Relaxed crystal structures

HfW2B4 (Immm), relaxed in r2SCAN:
{"group": "Immm", "cell": {"a": 3.12, "b": 3.277, "c": 13.821}, "sites": [["Hf", "2a", 0, 0, 0], ["W", "4j", 0.5, 0, 0.188], ["B", "4i", 0, 0, 0.4323], ["B", "4j", 0.5, 0, 0.3633]]}

TiCr2B4 (Immm), relaxed in r2SCAN:
{"group": "Immm", "cell": {"a": 2.971, "b": 3.1, "c": 12.981}, "sites": [["Ti", "2a", 0, 0, 0], ["Cr", "4j", 0.5, 0, 0.1873], ["B", "4i", 0, 0, 0.4318], ["B", "4j", 0.5, 0, 0.3593]]}

TiCr2B4 (Immm), no spin, relaxed in r2SCAN:
{"group": "Immm", "cell": {"a": 2.97, "b": 3.024, "c": 12.99}, "sites": [["Ti", "2a", 0, 0, 0], ["Cr", "4j", 0.5, 0, 0.1885], ["B", "4i", 0, 0, 0.4314], ["B", "4j", 0.5, 0, 0.3594]]}

W2MnB4 (Immm), relaxed in r2SCAN:
{"group": "Immm", "cell": {"a": 3.07, "b": 3.175, "c": 13.619}, "sites": [["Mn", "2a", 0, 0, 0], ["W", "4j", 0.5, 0, 0.1849], ["B", "4i", 0, 0, 0.4364], ["B", "4j", 0.5, 0, 0.3652]]}
